Relaxed structures from a DFT study of CH3NHCHCH2 adsorbed on Rh(111)

They can include metastable forms and reference structures, such as a clean host or a free molecule. Learned potentials proposed many of the starting structures, and made any amorphous part.

A slab (C3H7NRh64), relaxed in rev-vdW-DF2 with the first 32 atoms held:
75
Lattice="10.7803 0 0 -5.3901 9.336 0 0 0 25" pbc="T T F"
Rh 0 1.556 6
Rh 2.695 1.556 6
Rh 5.39 1.556 6
Rh 8.085 1.556 6
Rh -1.347 3.89 6
Rh 1.347 3.89 6
Rh 4.043 3.89 6
Rh 6.738 3.89 6
Rh -2.695 6.224 6
Rh 0 6.224 6
Rh 2.695 6.224 6
Rh 5.39 6.224 6
Rh -4.043 8.558 6
Rh -1.348 8.558 6
Rh 1.348 8.558 6
Rh 4.043 8.558 6
Rh 1.347 0.778 8.2
Rh 4.043 0.778 8.2
Rh 6.738 0.778 8.2
Rh 9.433 0.778 8.2
Rh 0 3.112 8.2
Rh 2.695 3.112 8.2
Rh 5.39 3.112 8.2
Rh 8.085 3.112 8.2
Rh -1.347 5.446 8.2
Rh 1.347 5.446 8.2
Rh 4.043 5.446 8.2
Rh 6.738 5.446 8.2
Rh -2.695 7.78 8.2
Rh 0 7.78 8.2
Rh 2.695 7.78 8.2
Rh 5.39 7.78 8.2
Rh 0 0.004 10.362
Rh 8.073 0.005 10.36
Rh 1.352 2.331 10.362
Rh 4.045 2.327 10.375
Rh 6.716 2.326 10.394
Rh 9.423 2.339 10.36
Rh -2.7 4.675 10.364
Rh -0.01 4.678 10.366
Rh 2.691 4.668 10.361
Rh 5.384 4.667 10.363
Rh -4.043 7.007 10.363
Rh -1.352 7.023 10.39
Rh 1.337 7.005 10.355
Rh 4.038 7.006 10.362
Rh -2.687 9.332 10.382
Rh -0.014 9.334 10.388
Rh -0.018 1.565 12.528
Rh 2.642 1.581 12.515
Rh 8.094 1.561 12.53
Rh -1.357 3.894 12.532
Rh 1.334 3.898 12.528
Rh 4.026 3.913 12.524
Rh 6.732 3.903 12.529
Rh -2.714 6.224 12.528
Rh 0.001 6.215 12.527
Rh 2.688 6.225 12.528
Rh 5.381 6.227 12.529
Rh 1.385 8.542 12.512
Rh -4.075 8.554 12.526
Rh 4.039 8.562 12.53
Rh 5.396 1.568 12.612
Rh -1.357 8.563 12.752
C 4.065 0.207 14.67
N 5.154 1.159 14.7
C -1.117 8.148 14.836
H 3.107 0.664 14.941
H 6.039 0.683 14.919
H -0.12 7.773 15.089
H -1.946 7.541 15.209
H 4.047 2.856 15.276
H 5.809 2.985 15.515
C 4.946 2.313 15.601
H 4.825 1.972 16.643

A slab (C3H7NRh64), relaxed in rev-vdW-DF2 with the first 32 atoms held:
75
Lattice="10.7803 0 0 -5.3901 9.336 0 0 0 25" pbc="T T F"
Rh 0 1.556 6
Rh 2.695 1.556 6
Rh 5.39 1.556 6
Rh 8.085 1.556 6
Rh -1.347 3.89 6
Rh 1.347 3.89 6
Rh 4.043 3.89 6
Rh 6.738 3.89 6
Rh -2.695 6.224 6
Rh 0 6.224 6
Rh 2.695 6.224 6
Rh 5.39 6.224 6
Rh -4.043 8.558 6
Rh -1.348 8.558 6
Rh 1.348 8.558 6
Rh 4.043 8.558 6
Rh 1.347 0.778 8.2
Rh 4.043 0.778 8.2
Rh 6.738 0.778 8.2
Rh 9.433 0.778 8.2
Rh 0 3.112 8.2
Rh 2.695 3.112 8.2
Rh 5.39 3.112 8.2
Rh 8.085 3.112 8.2
Rh -1.347 5.446 8.2
Rh 1.347 5.446 8.2
Rh 4.043 5.446 8.2
Rh 6.738 5.446 8.2
Rh -2.695 7.78 8.2
Rh 0 7.78 8.2
Rh 2.695 7.78 8.2
Rh 5.39 7.78 8.2
Rh 5.384 0.002 10.37
Rh 8.094 0 10.372
Rh 10.771 0.005 10.381
Rh 1.333 2.326 10.375
Rh 4.025 2.332 10.363
Rh 6.737 2.328 10.366
Rh 9.434 2.328 10.369
Rh -0.006 4.668 10.362
Rh 2.686 4.671 10.366
Rh 5.378 4.675 10.358
Rh 8.077 4.67 10.363
Rh -1.356 7.008 10.362
Rh 1.346 7.008 10.366
Rh 4.041 7.019 10.374
Rh 6.728 7.015 10.372
Rh -2.723 9.33 10.398
Rh 2.688 1.569 12.528
Rh 5.369 1.561 12.532
Rh 8.041 1.58 12.522
Rh -1.367 3.92 12.525
Rh 1.342 3.906 12.53
Rh 4.029 3.889 12.53
Rh 6.716 3.894 12.527
Rh -2.692 6.214 12.521
Rh -0.006 6.232 12.529
Rh 2.682 6.235 12.534
Rh 5.375 6.194 12.509
Rh -1.34 8.561 12.534
Rh 1.345 8.56 12.534
Rh -0.045 1.609 12.608
Rh -4.041 8.534 12.621
Rh 4.06 8.56 12.667
C -0.617 1.187 14.595
C 4.826 9.051 14.588
N -4.577 8.555 14.684
H 9.179 1.584 14.883
H 5.734 6.531 15.043
H -3.962 9.291 15.055
H 0.183 1.704 15.156
H 4.133 8.494 15.241
H -3.366 6.995 15.428
C 6.367 7.322 15.476
H 6.067 7.499 16.523

A slab (C3H7NRh64), relaxed in rev-vdW-DF2 with the first 32 atoms held:
75
Lattice="10.7803 0 0 -5.3901 9.336 0 0 0 25" pbc="T T F"
Rh 0 1.556 6
Rh 2.695 1.556 6
Rh 5.39 1.556 6
Rh 8.085 1.556 6
Rh -1.347 3.89 6
Rh 1.347 3.89 6
Rh 4.043 3.89 6
Rh 6.738 3.89 6
Rh -2.695 6.224 6
Rh 0 6.224 6
Rh 2.695 6.224 6
Rh 5.39 6.224 6
Rh -4.043 8.558 6
Rh -1.348 8.558 6
Rh 1.348 8.558 6
Rh 4.043 8.558 6
Rh 1.347 0.778 8.2
Rh 4.043 0.778 8.2
Rh 6.738 0.778 8.2
Rh 9.433 0.778 8.2
Rh 0 3.112 8.2
Rh 2.695 3.112 8.2
Rh 5.39 3.112 8.2
Rh 8.085 3.112 8.2
Rh -1.347 5.446 8.2
Rh 1.347 5.446 8.2
Rh 4.043 5.446 8.2
Rh 6.738 5.446 8.2
Rh -2.695 7.78 8.2
Rh 0 7.78 8.2
Rh 2.695 7.78 8.2
Rh 5.39 7.78 8.2
Rh 5.387 0.002 10.367
Rh 1.34 2.332 10.359
Rh 4.036 2.333 10.359
Rh 6.737 2.33 10.365
Rh 9.428 2.333 10.357
Rh -0.007 4.673 10.363
Rh 2.692 4.676 10.362
Rh 5.384 4.681 10.364
Rh 8.077 4.674 10.361
Rh -1.358 7.008 10.363
Rh 1.345 7.008 10.362
Rh 4.038 7.021 10.38
Rh 6.729 7.014 10.371
Rh -2.72 9.329 10.393
Rh 2.706 9.331 10.39
Rh 5.377 9.332 10.388
Rh -0.012 1.607 12.509
Rh 2.698 1.575 12.52
Rh 5.38 1.562 12.533
Rh 8.068 1.578 12.527
Rh -1.36 3.902 12.528
Rh 1.342 3.901 12.531
Rh 4.033 3.888 12.529
Rh 6.729 3.892 12.529
Rh -2.692 6.218 12.53
Rh -0.013 6.227 12.532
Rh 2.667 6.218 12.522
Rh 5.379 6.186 12.509
Rh -1.345 8.561 12.532
Rh 1.325 8.557 12.531
Rh -4.038 8.583 12.616
Rh 4.031 8.56 12.762
C 4.909 8.047 14.67
N -4.482 8.457 14.714
H 4.778 6.983 14.901
C 3.821 8.94 14.853
H -3.901 7.65 14.971
H 9.381 0.65 15.117
H 0.782 1.191 15.149
H 2.882 8.523 15.223
H 2.34 0.425 15.517
C 1.253 0.286 15.557
H 0.92 0.122 16.595

A slab (C3H7NRh64), relaxed in rev-vdW-DF2 with the first 32 atoms held:
75
Lattice="10.7803 0 0 -5.3901 9.336 0 0 0 25" pbc="T T F"
Rh 0 1.556 6
Rh 2.695 1.556 6
Rh 5.39 1.556 6
Rh 8.085 1.556 6
Rh -1.347 3.89 6
Rh 1.347 3.89 6
Rh 4.043 3.89 6
Rh 6.738 3.89 6
Rh -2.695 6.224 6
Rh 0 6.224 6
Rh 2.695 6.224 6
Rh 5.39 6.224 6
Rh -4.043 8.558 6
Rh -1.348 8.558 6
Rh 1.348 8.558 6
Rh 4.043 8.558 6
Rh 1.347 0.778 8.2
Rh 4.043 0.778 8.2
Rh 6.738 0.778 8.2
Rh 9.433 0.778 8.2
Rh 0 3.112 8.2
Rh 2.695 3.112 8.2
Rh 5.39 3.112 8.2
Rh 8.085 3.112 8.2
Rh -1.347 5.446 8.2
Rh 1.347 5.446 8.2
Rh 4.043 5.446 8.2
Rh 6.738 5.446 8.2
Rh -2.695 7.78 8.2
Rh 0 7.78 8.2
Rh 2.695 7.78 8.2
Rh 5.39 7.78 8.2
Rh -0.003 0.004 10.363
Rh 2.695 0.012 10.371
Rh 5.382 0.015 10.371
Rh 8.076 0.005 10.365
Rh 1.356 2.333 10.374
Rh 4.036 2.333 10.383
Rh 6.716 2.331 10.373
Rh 9.428 2.335 10.369
Rh 0.008 4.663 10.364
Rh 2.711 4.655 10.397
Rh 5.384 4.662 10.373
Rh 8.081 4.666 10.356
Rh -1.349 7.013 10.368
Rh 1.344 7.006 10.369
Rh 4.037 7.001 10.363
Rh 6.734 7.005 10.363
Rh -0.02 1.554 12.528
Rh 8.075 1.559 12.535
Rh -1.351 3.895 12.531
Rh 1.323 3.896 12.53
Rh 6.769 3.906 12.508
Rh -2.697 6.221 12.531
Rh -0.003 6.221 12.531
Rh 2.68 6.25 12.531
Rh 5.391 6.241 12.528
Rh -4.065 8.546 12.527
Rh -1.354 8.53 12.521
Rh 1.338 8.571 12.534
Rh 4.031 8.562 12.53
Rh 2.668 1.515 12.613
Rh 4.042 3.922 12.605
Rh 5.37 1.584 12.666
C 3.323 1.284 14.612
C 4.585 2.034 14.591
N 4.421 3.494 14.655
H 5.347 3.915 14.8
H 3.459 0.236 14.915
H 2.466 1.726 15.144
H 5.413 1.674 15.227
H 2.444 3.827 15.36
C 3.477 4.061 15.646
H 3.594 5.152 15.635
H 3.692 3.663 16.652
